Relaxed structures: amorphous SiO2/HfO2 with an oxide layer of 75% Dy and 25% Ga

Each slab has the added oxide between SiO2 below and HfO2 above. Learned potentials melted, quenched and relaxed it. DFT then relaxed only its middle, for up to 12 steps.

A slab (Dy6Ga2Hf24O108Si24), relaxed in r2SCAN:
164
Lattice="10.5 0 0 0 10.5 0 0 0 29" pbc="T T F"
O 2.17 0.05 5.247
O 9.89 1.242 5.206
O 4.675 0.869 5.272
O 7.197 1.579 5.449
O 4.207 8.718 5.609
O 5.341 3.475 5.727
Si 0.76 0.581 5.899
Si 3.661 10.243 5.877
Si 5.706 1.906 5.992
O 4.379 6.017 5.986
O 2.787 3.875 6.089
Si 8.631 1.666 6.199
Si 4.265 4.461 6.441
Si 4.683 7.5 6.599
O 0.191 9.733 6.606
O 1.183 1.843 6.825
O 8.65 3.185 6.788
O 0.354 4.46 6.757
O 6.298 7.531 6.861
Si 1.56 3.396 7.036
O 8.454 5.859 7.163
O 8.646 0.603 7.442
Si 9.352 4.511 7.392
O 3.704 10.429 7.502
O 5.608 1.663 7.609
Si 7.62 7.162 7.748
O 8.622 8.437 7.745
Si 9.533 9.768 7.749
O 3.813 7.754 7.955
O 4.452 4.374 8.065
Si 4.726 0.668 8.532
O 2.054 3.38 8.581
O 9.582 4.357 8.988
Si 3.28 4.262 9.204
O 10.214 9.952 9.207
O 2.661 5.753 9.299
O 7.125 6.856 9.274
O 5.757 10.218 9.31
Si 3.374 7.191 9.386
O 3.76 1.361 9.627
O 0.017 6.622 10.007
O 2.245 8.117 10.072
Si 9.978 5.116 10.329
O 4.672 7.077 10.311
Si 6.244 7.189 10.601
O 3.902 3.897 10.655
Si 0.119 10.178 10.752
O 1.606 0.329 10.854
Si 1.014 7.495 10.941
Si 5.842 10.085 10.932
Si 3.154 0.745 11.01
O 0.662 4.335 11.141
O 6.558 8.673 11.153
O 8.717 5.211 11.289
O 9.471 0.497 11.534
O 0.228 8.763 11.539
O 4.281 10.127 11.455
O 6.796 0.728 11.585
O 6.489 6.245 11.877
O 3.18 1.871 12.147
Si 3.807 3.365 12.2
O 1.573 6.571 12.156
Si 8.149 0.482 12.494
Si 1.247 5.009 12.499
Si 7.89 5.777 12.557
O 2.614 4.228 12.948
O 5.026 3.416 13.203
O 8.389 1.764 13.521
O 8.67 6.808 13.507
O 7.88 9.757 13.464
O 7.623 4.574 13.588
O 0.351 4.836 13.795
O 0.6 2.136 14.473
Si 9.508 1.996 14.753
Dy 6.461 3.281 14.798
Dy 9.171 5.385 15.059
Dy 2.033 3.634 15.232
O 2.946 5.908 15.204
O 3.433 9.304 15.195
Dy 1.462 10.433 15.325
Dy 4.808 6.966 15.438
O 8.775 3.229 15.484
Dy 7.564 10.096 15.53
O 9.572 0.596 15.606
O 2.982 1.567 15.553
O 5.952 1.189 15.84
Ga 4.277 0.281 15.858
O 5.915 5.115 15.956
Ga 1.581 6.764 15.97
O 0.708 8.363 16.021
O 6.134 8.569 16.094
O 0.576 5.17 16.244
O 1.774 10.423 17.632
O 1.838 3.264 17.737
O 4.522 6.888 17.699
O 7.083 3.251 17.771
O 4.529 10.378 17.77
O 4.592 3.263 17.876
O 1.848 6.779 17.871
O 7.046 6.777 17.924
O 7.119 10.308 17.86
O 9.875 3.261 18.041
O 9.808 6.787 17.953
O 9.858 10.282 18.049
Hf 5.923 4.996 18.052
Hf 5.956 8.521 18.148
Hf 5.921 1.584 18.164
Hf 0.548 8.562 18.171
Hf 0.571 1.562 18.313
Hf 0.59 4.994 18.291
Hf 3.204 10.322 19.349
Hf 3.241 3.305 19.353
Hf 8.419 3.288 19.425
Hf 3.271 6.815 19.366
Hf 8.439 6.775 19.435
O 2.079 8.618 19.527
Hf 8.447 10.274 19.467
O 2.115 5.031 19.64
O 7.32 4.989 19.605
O 2.064 1.545 19.651
O 7.312 1.548 19.66
O 7.332 8.551 19.671
O 4.608 1.515 19.814
O 4.615 5.117 19.754
O 4.59 8.569 19.786
O 9.845 1.528 19.913
O 9.818 5.053 19.904
O 9.845 8.515 19.884
O 3.455 3.296 21.533
O 8.707 3.289 21.529
O 3.448 6.805 21.537
O 8.7 6.799 21.53
O 3.446 10.303 21.534
O 8.697 10.3 21.528
O 0.734 3.297 21.722
O 5.983 3.298 21.721
O 0.727 6.799 21.729
O 5.975 6.8 21.731
O 0.725 10.3 21.728
O 5.974 10.299 21.73
Hf 4.862 1.55 22.017
Hf 10.112 1.549 22.014
Hf 4.866 5.047 22.018
Hf 10.117 5.045 22.013
Hf 4.86 8.551 22.023
Hf 10.111 8.55 22.015
Hf 2.199 3.297 23.116
Hf 7.451 3.294 23.113
Hf 2.197 6.799 23.119
Hf 7.45 6.797 23.115
Hf 2.195 10.3 23.119
Hf 7.447 10.298 23.115
O 3.49 1.55 23.491
O 8.74 1.544 23.488
O 1.048 1.553 23.543
O 6.3 1.551 23.543
O 1.054 5.047 23.542
O 3.494 5.048 23.487
O 6.306 5.045 23.543
O 8.745 5.044 23.481
O 1.048 8.55 23.542
O 6.301 8.549 23.545
O 8.741 8.549 23.485
O 3.489 8.555 23.495

A slab (Dy6Ga2Hf24O108Si24), relaxed in r2SCAN:
164
Lattice="10.5 0 0 0 10.5 0 0 0 29" pbc="T T F"
O 2.688 8.373 5.2
O 5.634 8.903 5.24
O 8.114 7.74 5.298
O 8.917 5.226 5.533
O 0.233 7.231 5.522
O 9.83 2.774 5.745
O 7.098 3.295 5.949
O 2.514 5.866 5.87
Si 4.132 8.754 5.902
O 1.936 1.716 6.021
Si 9.237 6.753 5.96
Si 1.753 7.309 6.048
Si 7.04 8.724 6.044
O 4.581 2.198 6.21
Si 8.638 3.799 6.246
O 4.945 4.82 6.191
O 7.721 10.191 6.263
O 3.812 10.216 6.51
O 10.269 0.332 6.617
Si 0.407 1.832 6.572
Si 5.612 3.394 6.614
Si 3.354 1.25 6.722
Si 3.883 5.871 6.766
O 4.424 7.41 6.79
Si 8.854 0.055 7.376
O 9.16 6.843 7.583
O 6.888 8.104 7.566
O 1.863 7.658 7.667
O 8.757 3.938 7.873
O 0.353 2.418 8.111
O 8.46 1.379 8.226
O 5.71 3.415 8.218
O 3.043 1.366 8.29
O 3.432 5.638 8.32
Si 8.254 7.881 8.438
O 9.001 9.326 8.421
Si 9.342 2.672 8.704
Si 2.546 6.866 8.945
Si 3.086 1.603 9.834
Si 5.346 3.667 9.839
O 7.957 7.307 9.889
O 3.72 7.582 9.884
O 4.394 2.431 10.216
O 9.398 2.781 10.297
O 1.999 6.04 10.288
O 3.089 0.112 10.436
O 1.891 2.449 10.529
O 4.68 5.045 10.519
O 6.606 3.416 10.845
Si 3.574 6.246 10.89
O 6.657 9.133 11.194
Si 7.707 7.861 11.41
O 9.93 0.586 11.784
Si 9.598 2.144 11.78
O 9.145 8.249 12.018
Si 2.88 10.264 11.988
O 6.09 1.118 12.103
Si 1.922 2.594 12.144
Si 6.681 2.619 12.279
O 7.014 6.723 12.321
O 1.759 9.123 12.263
Si 5.922 10.017 12.327
O 3.75 6.554 12.451
Ga 10.357 9.473 12.499
O 4.31 9.688 12.525
O 8.279 2.557 12.645
O 0.345 2.92 12.555
O 2.403 1.139 12.735
O 2.742 3.751 12.863
Dy 5.564 5.691 13.349
O 5.947 3.431 13.49
O 6.636 9.57 13.681
Dy 2.681 7.914 14.057
O 1.201 6.422 14.187
O 0.031 9.203 14.316
Dy 1.378 4.338 14.474
O 4.754 7.364 14.949
O 2.885 9.917 15.046
O 8.284 1.311 15.174
O 9.7 4.845 15.206
O 5.328 0.732 15.438
O 0.455 2.289 15.44
Dy 10.021 7.192 15.356
Hf 7.185 10.267 15.386
Hf 9.197 3.01 15.683
O 5.788 5.183 15.681
Dy 0.728 0.041 15.803
Dy 5.001 3.068 15.8
O 8.166 8.598 15.831
O 3.062 4.485 15.898
Si 3.922 0.158 15.991
Si 5.342 6.632 16.256
O 1.488 8.126 16.309
O 3.152 1.556 16.355
O 6.443 7.225 17.303
O 6.566 2.818 17.403
O 4.224 9.788 17.39
O 4.131 6.647 17.462
O 9.605 10.122 17.543
O 9.188 2.713 17.642
O 9.434 7.022 17.559
O 6.951 10.37 17.614
Hf 2.91 4.925 17.83
Hf 8.074 8.52 17.872
O 1.745 10.384 17.877
O 4.106 3.226 17.976
Hf 2.531 8.375 17.975
Ga 7.761 1.5 18.241
O 1.471 3.542 18.249
Hf 2.591 1.745 18.334
O 1.647 6.357 18.367
Hf 5.399 10.162 19.239
Hf 10.286 3.1 19.28
Hf 5.644 3.38 19.26
O 6.569 5.109 19.316
Hf 5.442 6.75 19.273
Hf 10.42 6.795 19.261
Hf 0.106 10.224 19.274
O 6.563 8.497 19.442
O 1.178 8.501 19.451
O 1.067 1.514 19.646
O 6.401 1.458 19.603
O 3.986 8.425 19.644
O 3.864 1.168 19.697
O 9.067 1.359 19.707
O 9.598 4.952 19.708
O 3.988 5.076 19.676
O 9.183 8.496 19.71
O 5.104 3.2 21.377
O 10.355 3.192 21.38
O 5.11 6.692 21.377
O 10.358 6.695 21.377
O 5.108 10.19 21.38
O 10.358 10.192 21.379
O 2.579 3.193 21.575
O 7.829 3.194 21.574
O 2.585 6.695 21.569
O 7.834 6.695 21.576
O 2.582 10.194 21.575
O 7.832 10.192 21.571
Hf 3.695 1.444 21.864
Hf 8.946 1.444 21.863
Hf 3.697 4.944 21.861
Hf 8.945 4.944 21.863
Hf 3.701 8.445 21.863
Hf 8.95 8.444 21.864
Hf 1.109 3.192 22.963
Hf 6.358 3.194 22.961
Hf 1.115 6.693 22.959
Hf 6.363 6.693 22.963
Hf 1.113 10.191 22.963
Hf 6.366 10.192 22.961
O 5.069 1.449 23.332
O 10.318 1.444 23.336
O 5.066 4.947 23.338
O 10.319 4.947 23.334
O 5.074 8.443 23.337
O 10.324 8.445 23.337
O 2.258 1.442 23.39
O 7.509 1.442 23.386
O 2.259 4.944 23.384
O 7.508 4.942 23.387
O 2.265 8.442 23.386
O 7.515 8.445 23.389

A slab (Dy6Ga2Hf24O108Si24), relaxed in r2SCAN:
164
Lattice="10.5 0 0 0 10.5 0 0 0 29" pbc="T T F"
O 8.064 9.692 5.136
O 6.904 7.275 5.378
O 8.141 2.042 5.578
O 1.685 6.778 5.647
O 1.143 9.414 5.641
O 9.667 7.594 5.652
O 4.306 6.373 5.774
Si 8.178 8.204 5.842
O 1.596 1.596 5.955
O 2.412 4.269 6.016
Si 8.206 0.493 6.131
Si 0.683 7.931 6.175
O 10.346 3.455 6.33
Si 2.838 5.842 6.301
Si 5.647 7.048 6.43
Si 0.858 0.258 6.523
O 9.749 0.4 6.646
Si 1.409 3.101 6.588
Si 8.802 3.103 6.654
O 8.108 4.556 6.829
O 6.993 0.261 7.226
O 5.395 8.51 7.159
O 7.948 8.412 7.462
O 6.148 6.028 7.578
O 0.767 7.976 7.806
O 2.857 6.079 7.895
Si 6.639 9.309 7.895
O 1.36 10.481 8.046
O 8.52 2.298 8.051
Si 7.375 5.182 8.146
O 1.627 2.932 8.175
Si 0.899 9.18 8.896
O 8.399 6.062 9.039
O 6.852 3.969 9.08
Si 2.972 7.101 9.249
O 6.37 9.422 9.443
Si 8.218 2.92 9.522
O 4.45 7.67 9.54
Si 0.905 2.755 9.711
O 2.126 8.52 9.732
O 10.096 9.396 9.735
O 9.798 3.261 9.83
O 1.149 1.326 10.416
O 2.573 6.103 10.407
Si 5.241 8.799 10.433
Si 8.835 6.209 10.596
O 1.608 3.814 10.71
O 10.424 5.908 10.668
O 7.582 2.253 10.867
O 4.348 10.129 10.87
Si 1.352 5.331 11.129
O 8.687 7.704 11.178
Si 9.385 9.152 11.166
O 8.253 10.263 11.21
O 7.794 5.287 11.457
O 4.526 2.26 11.554
O 5.9 8.108 11.688
Dy 5.713 3.979 11.852
Dy 1.861 10.498 11.891
Si 4.805 0.765 12.05
Si 7.843 1.069 12.072
O 10.493 9.337 12.331
O 6.332 0.678 12.562
O 1.703 5.644 12.664
O 4.455 5.545 12.942
O 9.906 4.411 13.105
O 3.735 0.275 13.163
O 8.912 1.31 13.201
Ga 8.208 4.919 13.27
Si 3.014 6.178 13.414
O 3.307 7.782 13.458
O 6.852 3.646 13.599
Dy 5.765 7.38 13.609
O 1.411 0.236 14.154
O 7.312 6.09 14.388
Dy 9.708 10.071 14.475
Ga 0.032 3.778 14.621
O 1.539 2.862 14.859
O 2.604 5.767 14.944
Dy 3.251 9.482 14.91
O 5.38 9.07 14.971
O 7.76 9.96 15.252
Si 1.499 1.347 15.415
Dy 6.939 4.311 15.846
O 10.106 8.356 15.802
Si 6.326 10.07 15.837
O 5.599 1.018 15.947
O 9.352 4.264 15.881
O 0.014 1.06 16.076
O 2.825 0.853 16.225
O 4.783 5.091 16.263
Si 3.458 6.057 16.263
O 3.715 7.67 16.462
O 7.779 5.562 17.49
O 6.078 9.608 17.488
O 2.712 5.571 17.616
Hf 4.659 1.229 17.698
O 5.872 3.057 17.747
Hf 9.886 8.287 17.675
O 8.491 2.645 17.776
O 8.703 10.021 17.824
O 0.533 2.965 17.935
Hf 9.589 4.528 17.924
O 0.75 9.785 17.912
O 0.123 6.327 17.964
Hf 9.914 1.147 18.11
O 3.399 2.638 18.33
Hf 4.622 8.263 18.304
Hf 4.478 4.494 18.397
O 5.362 6.393 18.4
O 3.646 10.153 18.559
O 8.253 7.912 19.092
Hf 7.179 6.207 19.328
Hf 7.353 9.851 19.343
Hf 7.25 2.766 19.382
Hf 1.666 6.258 19.369
O 2.993 7.845 19.359
O 5.877 1.038 19.518
Hf 1.798 3.029 19.468
Hf 1.895 9.642 19.47
O 8.385 4.521 19.646
O 0.881 1.089 19.785
O 8.484 1.078 19.767
O 3.038 4.671 19.844
O 5.843 4.435 19.922
O 0.495 4.591 19.88
O 0.562 8.073 19.884
O 5.85 8.36 19.905
O 1.741 2.832 21.534
O 6.996 2.829 21.542
O 1.745 6.328 21.534
O 6.996 6.322 21.539
O 1.741 9.825 21.533
O 6.99 9.831 21.541
O 4.466 2.828 21.727
O 9.717 2.832 21.738
O 4.469 6.328 21.735
O 9.717 6.332 21.731
O 4.465 9.831 21.736
O 9.71 9.828 21.726
Hf 0.326 1.078 22.014
Hf 5.581 1.08 22.025
Hf 0.331 4.582 22.019
Hf 5.583 4.577 22.022
Hf 0.33 8.082 22.016
Hf 5.579 8.079 22.022
Hf 2.993 2.828 23.118
Hf 8.244 2.829 23.129
Hf 2.993 6.327 23.122
Hf 8.246 6.328 23.124
Hf 2.99 9.828 23.12
Hf 8.244 9.828 23.122
O 1.694 1.078 23.486
O 4.135 1.083 23.546
O 6.947 1.082 23.501
O 9.389 1.074 23.542
O 1.695 4.583 23.497
O 4.137 4.574 23.541
O 6.947 4.578 23.5
O 9.391 4.583 23.547
O 1.697 8.08 23.491
O 4.138 8.078 23.546
O 6.95 8.078 23.492
O 9.392 8.081 23.544

A slab (Dy6Ga2Hf24O108Si24), relaxed in r2SCAN:
164
Lattice="10.5 0 0 0 10.5 0 0 0 29" pbc="T T F"
O 3.106 8.949 5.318
O 0.48 10.253 5.347
O 5.95 8.423 5.469
O 4.925 0.256 5.799
O 8.492 9.428 5.906
O 8.967 1.576 6.048
Si 4.584 9.181 5.996
Si 1.683 9.349 6.041
O 7.892 6.78 6.144
Si 9.61 0.079 6.226
Si 7.364 8.308 6.314
O 0.907 7.991 6.435
O 6.48 2.259 6.562
O 8.209 4.13 6.738
O 10.202 5.732 6.857
Si 5.309 1.259 7.003
Si 8.014 2.541 6.97
Si 8.597 5.654 7.088
O 3.987 2.076 7.371
O 2.145 10.183 7.353
Si 0.682 6.831 7.513
O 4.511 8.769 7.59
O 10.131 0.107 7.783
O 2.105 6.207 7.885
O 7.072 8.589 7.897
Si 1.116 0.447 8.346
O 5.833 0.377 8.266
O 1.533 2.036 8.331
O 8.243 2.182 8.541
Si 5.747 9.278 8.536
Si 3.064 2.583 8.569
O 3.358 4.165 8.637
O 8.265 6.064 8.638
O 0.012 7.313 8.918
Si 2.675 5.5 9.204
Si 9.256 6.822 9.786
O 1.197 10.392 9.85
O 5.435 8.779 10.004
O 3.472 2.174 10.106
Si 8.624 2.25 10.082
O 1.51 4.963 10.143
O 3.65 6.387 10.128
O 10.206 1.877 10.526
O 8.576 3.789 10.46
O 8.529 8.001 10.659
O 9.493 5.852 11.044
O 7.616 1.55 11.132
Si 0.391 0.436 11.166
Dy 0.164 4.023 11.337
O 4.728 4.35 11.342
Dy 7.24 5.345 11.427
O 9.486 10.188 11.42
Si 3.941 2.86 11.499
Si 4.962 8.541 11.534
Si 4.089 5.88 11.606
O 5.387 6.894 11.842
O 3.454 8.613 11.979
Si 9.347 8.68 11.982
O 4.947 1.773 12.103
O 5.864 9.647 12.299
O 1.32 0.441 12.443
O 2.653 3.239 12.445
O 0.285 8.175 12.447
Si 7.704 2.238 12.622
O 7.115 3.721 12.726
O 3.074 5.749 12.852
Si 5.503 0.542 13.009
O 9.146 2.394 13.349
O 8.336 8.682 13.277
O 0.66 4.636 13.392
O 7.676 6.126 13.39
Si 2.26 4.461 13.529
Dy 1.976 9.088 13.485
O 6.926 1.144 13.585
O 4.435 0.302 14.153
Si 7.961 7.454 14.262
Dy 8.986 4.47 14.402
O 2.741 4.15 15.025
O 9.206 6.931 15.182
O 3.985 7.72 15.213
O 6.78 7.857 15.292
Dy 8.465 1.414 15.453
O 7.381 3.4 15.506
O 1.344 7.882 15.597
O 2.359 10.42 15.573
Ga 5.41 6.773 15.827
O 10.023 3.24 15.869
O 10.082 10.405 15.912
Hf 4.492 0.679 16.086
O 5.282 5.005 16.165
O 6.482 0.398 16.295
Si 1.059 0.143 16.525
Hf 10.196 7.722 16.718
Hf 3.002 8.16 16.827
O 4.595 2.517 16.869
Hf 3.384 4.216 16.891
Hf 6.583 3.618 17.284
O 0.008 5.874 17.348
O 2.92 6.122 17.408
O 4.277 9.741 17.38
O 1.296 1.416 17.477
O 8.329 2.147 17.569
O 1.166 9.34 17.573
Hf 9.987 3.79 17.707
O 5.282 7.398 17.696
Dy 6.526 9.267 17.741
O 8.316 7.899 17.845
O 8.128 4.845 17.923
O 1.573 3.978 18.131
O 4.939 4.453 18.566
Hf 1.412 5.989 19.038
O 0.006 7.614 19.128
O 2.736 7.806 19.126
Hf 8.533 6.421 19.206
Hf 4.702 6.343 19.283
Hf 8.361 1.404 19.425
Hf 1.549 1.922 19.424
O 10.088 2.622 19.419
O 6.647 2.685 19.367
Hf 1.267 9.149 19.585
O 7.031 10.396 19.592
O 2.614 0.125 19.848
O 3.233 2.741 19.781
O 10.179 0.048 19.872
Ga 4.955 2.95 19.921
O 10.107 5.261 19.875
O 6.632 6.001 19.89
O 3.071 5.398 20.01
O 1.352 1.477 21.512
O 4.853 1.477 21.515
O 8.353 1.478 21.515
O 1.354 6.729 21.521
O 4.853 6.725 21.518
O 8.357 6.729 21.518
O 1.357 4.202 21.71
O 4.855 4.198 21.712
O 8.356 4.202 21.715
O 1.356 9.45 21.713
O 4.856 9.448 21.71
O 8.355 9.45 21.712
Hf 3.107 0.063 21.995
Hf 6.607 0.065 21.998
Hf 10.105 0.065 21.996
Hf 3.106 5.316 22
Hf 6.606 5.314 22
Hf 10.106 5.317 22.003
Hf 1.356 2.727 23.098
Hf 4.855 2.726 23.101
Hf 8.356 2.727 23.101
Hf 1.355 7.979 23.105
Hf 4.855 7.978 23.102
Hf 8.355 7.978 23.102
O 3.105 1.431 23.466
O 6.606 1.431 23.472
O 10.105 1.432 23.468
O 3.105 3.873 23.526
O 6.604 3.872 23.527
O 10.108 3.872 23.525
O 3.107 6.682 23.474
O 6.606 6.682 23.471
O 10.104 6.683 23.476
O 3.107 9.124 23.526
O 6.604 9.123 23.526
O 10.105 9.126 23.525

A slab (Dy6Ga2Hf24O108Si24), relaxed in r2SCAN:
164
Lattice="10.5 0 0 0 10.5 0 0 0 29" pbc="T T F"
O 5.563 3.87 5.351
O 8.309 4.967 5.365
O 2.836 3.386 5.585
O 0.028 6.51 5.625
O 0.514 9.245 5.741
O 0.252 3.848 5.849
O 1.137 1.319 6.043
Si 7.028 4.199 6.053
Si 9.777 5.136 6.087
O 6.629 0.207 6.245
Si 4.324 3.213 6.227
O 9.182 0.542 6.264
O 7.637 2.713 6.261
Si 1.472 2.885 6.322
O 4.456 1.588 6.356
O 4.326 9.26 6.405
Si 0.607 7.782 6.455
Si 0.201 0.11 6.576
Si 5.103 0.162 6.797
Si 7.81 1.194 6.761
O 2.194 7.564 6.773
O 6.644 5.121 7.348
Si 3.623 8.075 7.344
O 4.365 4.037 7.65
O 4.559 6.758 7.557
O 9.522 5.233 7.674
O 10.154 7.907 7.778
O 1.792 2.909 7.913
Si 5.218 5.362 8.116
O 0.399 10.289 8.197
O 5.194 0.178 8.405
O 7.838 1.337 8.363
O 3.38 8.829 8.769
Si 10.381 8.952 9.01
O 1.132 4.962 9.231
Si 10.042 5.328 9.19
Si 1.811 3.51 9.395
Si 4.121 10.047 9.51
O 5.401 5.463 9.684
Si 7.112 1.443 9.8
O 5.71 2.285 9.771
O 8.943 4.337 9.812
O 8.931 9.088 9.751
O 3.31 0.944 9.856
O 3.328 3.551 10.027
O 0.929 8.623 10.203
O 10.056 6.542 10.257
Si 4.193 2.182 10.393
O 0.913 2.734 10.502
O 6.987 0.017 10.575
O 8.099 2.186 10.857
O 4.606 9.518 10.909
Si 8.113 9.477 11.082
Si 8.467 3.721 11.184
Si 0.618 7.359 11.206
Dy 5.008 4.77 11.602
O 2.069 6.681 11.587
O 7.182 4.359 11.93
O 4.447 2.397 11.96
Si 0.643 2.928 12.102
O 7.4 8.378 12.064
O 9.119 10.126 12.185
O 9.686 3.694 12.279
O 4.542 6.789 12.524
O 10.415 7.62 12.605
O 0.461 1.419 12.68
Dy 5.306 8.918 12.735
O 1.836 3.601 12.906
Si 2.96 7.053 12.895
Si 9.787 0.561 13.32
O 2.826 8.566 13.464
Dy 3.375 2.445 13.926
O 5.139 4.048 13.904
Dy 8.831 8.184 13.887
O 8.614 1.448 14.016
Dy 7.166 3.305 13.952
O 2.797 6.019 14.132
O 4.985 10.458 14.335
O 10.358 9.933 14.377
O 2.381 0.777 14.818
O 7.379 5.198 15.017
O 5.696 8.021 15.064
Hf 1.822 9.54 15.078
O 10.094 5.046 15.199
O 7.772 9.549 15.189
Dy 4.948 5.717 15.353
Hf 1.562 5.415 15.564
Si 5.029 9.485 15.604
O 2.831 3.702 15.656
O 6.936 2.32 15.904
Si 8.711 5.457 15.902
O 0.937 7.466 15.917
Hf 8.283 0.826 16.008
O 8.674 7.105 16.106
O 3.552 8.996 16.203
O 9.977 1.844 16.365
O 3.172 5.947 16.802
O 5.85 9.995 16.946
O 5.211 4.236 17
Hf 7.069 8.264 17.039
O 1.21 9.85 17.172
O 8.575 4.565 17.304
O 8.854 9.564 17.429
O 1.264 4.474 17.477
O 5.382 7.29 17.516
Ga 3.603 7.621 17.537
Hf 3.385 3.537 17.615
Hf 0.028 8.231 17.553
Hf 6.591 3.091 17.829
Hf 0.039 2.849 17.908
O 7.992 1.611 18.096
O 2.008 2.013 18.066
O 4.982 1.992 18.402
O 7.76 7.283 18.64
O 2.107 7.574 18.603
O 10.281 6.608 18.662
Hf 1.615 0.229 18.952
Hf 1.555 5.688 19.14
Hf 8.729 0.127 19.162
Ga 5.161 0.271 19.154
Hf 8.536 5.607 19.154
O 10.37 1.404 19.263
O 3.148 4.418 19.416
O 3.484 9.991 19.365
O 7.078 4.178 19.486
O 10.465 9.397 19.496
O 6.798 9.908 19.484
O 10.322 4.285 19.575
O 1.619 0.302 21.192
O 5.124 0.299 21.191
O 8.622 0.303 21.192
O 1.628 5.552 21.205
O 5.127 5.551 21.205
O 8.629 5.556 21.211
O 1.623 3.025 21.396
O 5.126 3.024 21.394
O 8.625 3.028 21.4
O 1.627 8.272 21.389
O 5.125 8.27 21.39
O 8.626 8.275 21.397
Hf 3.375 4.14 21.685
Hf 6.875 4.142 21.69
Hf 10.376 4.143 21.693
Hf 3.376 9.388 21.671
Hf 6.875 9.388 21.675
Hf 10.377 9.39 21.673
Hf 1.622 1.55 22.78
Hf 5.123 1.55 22.778
Hf 8.622 1.55 22.781
Hf 1.629 6.806 22.787
Hf 5.126 6.804 22.788
Hf 8.628 6.807 22.794
O 3.374 0.257 23.143
O 6.872 0.256 23.148
O 10.371 0.255 23.148
O 3.373 2.698 23.209
O 6.872 2.697 23.213
O 10.373 2.697 23.214
O 3.379 5.509 23.16
O 6.876 5.509 23.165
O 10.383 5.509 23.168
O 3.377 7.954 23.208
O 6.874 7.952 23.209
O 10.38 7.953 23.207

A slab (Dy6Ga2Hf24O108Si24), relaxed in r2SCAN:
164
Lattice="10.5 0 0 0 10.5 0 0 0 29" pbc="T T F"
O 8.124 0.929 5.171
O 7.974 6.078 5.315
O 0.269 1.223 5.443
O 9.106 3.44 5.372
O 7.489 8.835 5.388
O 5.513 0.102 5.485
Si 9.298 1.867 5.809
Si 7.098 10.354 5.833
O 2.879 0.58 5.984
O 4.642 2.486 6.076
Si 8.251 4.642 6.094
O 5.643 7.14 6.109
Si 7.268 7.373 6.069
O 1.047 9.253 6.248
O 6.774 4.021 6.294
O 4.247 4.987 6.331
Si 1.318 0.357 6.364
Si 4.408 0.924 6.368
O 2.831 7.26 6.428
Si 5.257 3.793 6.763
Si 4.265 6.544 6.751
Si 1.547 7.996 7.154
O 7.22 0.104 7.445
O 9.171 1.807 7.43
O 0.276 7.023 7.437
O 9.016 5.047 7.483
O 8.074 7.434 7.502
O 1.049 0.831 7.901
O 4.71 0.629 7.958
Si 9.333 6.546 8.057
O 5.75 8.758 8.261
O 5.366 3.629 8.375
O 4.401 6.579 8.373
Si 6.03 10.327 8.499
Si 10.263 1.562 8.582
O 2.059 8.61 8.562
O 2.837 3.448 8.935
O 0.168 3.062 8.994
Si 5.002 7.776 9.3
Si 4.325 3.389 9.682
O 9.24 6.598 9.676
O 9.776 0.605 9.777
Si 1.457 3.593 9.791
O 6.395 0.209 9.985
O 1.211 5.163 10.054
Si 2.393 8.738 10.117
O 4.019 8.754 10.163
O 6.05 7.102 10.336
O 4.274 1.999 10.542
Dy 7.179 4.8 10.486
O 4.949 4.481 10.712
O 1.51 9.957 10.659
O 2.035 7.433 10.939
Si 10.451 10.301 11.018
O 1.536 2.736 11.124
Si 9.378 7.274 11.202
O 9.673 8.859 11.167
Si 1.441 6.028 11.402
Si 6.627 0.128 11.594
O 7.967 6.806 11.834
O 8.005 3.731 11.856
Si 6.477 7.513 11.908
O 7.929 0.861 12.009
O 10.469 6.423 12.025
O 6.675 9.067 12.024
Si 4.082 1.644 12.154
O 0.074 0.816 12.291
O 5.246 0.514 12.428
Si 1.289 1.953 12.536
O 2.262 5.313 12.525
O 2.631 1.029 12.604
O 5.57 6.79 12.94
O 4.218 2.873 13.109
Dy 4.443 4.945 13.144
Dy 8.79 2.242 13.444
O 0.655 2.992 13.57
O 6.866 1.855 14.52
Dy 1.095 5.315 14.624
O 7.927 9.683 14.719
O 3.241 5.417 14.846
Dy 5.895 10.304 14.844
O 8.094 4.051 14.899
O 5.433 4.123 15.057
O 3.906 9.163 15.194
Si 6.73 3.238 15.351
O 9.699 1.364 15.478
O 1.668 7.271 15.642
O 9.844 6.27 15.676
O 2.053 1.425 15.942
O 4.611 1.225 16.015
Dy 3.5 3.389 16.095
Hf 3.741 7.051 16.061
Ga 8.771 4.99 16.336
Hf 8.796 10.254 16.326
O 1.313 3.963 16.446
O 5.777 7.545 16.37
Hf 2.96 10.256 16.527
Ga 0.447 2.214 16.552
O 6.818 2.944 16.966
Hf 0.247 7.544 17.047
O 6.942 0.028 17.136
O 3.755 5.47 17.309
O 0.864 9.623 17.302
O 9.481 3.635 17.365
O 8.733 8.343 17.354
O 3.162 8.235 17.585
O 7.624 5.542 17.731
Hf 5.463 1.498 17.841
Hf 6.839 7.382 17.926
O 4.285 3.048 18.108
O 4.138 0.01 18.214
O 9.302 0.74 18.173
O 0.529 6.145 18.302
O 1.001 2.004 18.451
Hf 0.701 4.194 18.713
Hf 7.792 3.604 18.807
O 5.145 6.899 19.038
Hf 4.294 4.918 19.144
Hf 0.626 0.114 19.174
Hf 4.122 8.746 19.23
O 6.951 1.744 19.258
Hf 7.845 10.447 19.298
O 6.254 9.141 19.445
O 6.109 4.241 19.711
O 2.465 4.292 19.71
O 9.508 3.913 19.789
O 2.305 9.403 19.786
O 9.563 9.466 19.826
O 0.757 0.187 21.405
O 4.257 0.194 21.402
O 7.757 0.194 21.404
O 0.761 5.437 21.409
O 4.258 5.445 21.407
O 7.757 5.446 21.409
O 0.759 2.911 21.6
O 4.258 2.919 21.603
O 7.761 2.92 21.597
O 0.758 8.161 21.59
O 4.259 8.168 21.604
O 7.757 8.168 21.603
Hf 2.508 4.032 21.892
Hf 6.009 4.037 21.888
Hf 9.511 4.035 21.891
Hf 2.507 9.281 21.884
Hf 6.007 9.285 21.89
Hf 9.509 9.283 21.885
Hf 0.757 1.444 22.991
Hf 4.257 1.446 22.988
Hf 7.758 1.45 22.986
Hf 0.758 6.698 22.989
Hf 4.257 6.696 22.993
Hf 7.757 6.7 22.994
O 2.506 0.151 23.356
O 6.005 0.156 23.359
O 9.507 0.153 23.357
O 2.506 2.593 23.42
O 6.01 2.597 23.412
O 9.508 2.596 23.417
O 2.51 5.404 23.363
O 6.006 5.406 23.362
O 9.508 5.406 23.362
O 2.503 7.846 23.415
O 6.008 7.848 23.421
O 9.511 7.848 23.413
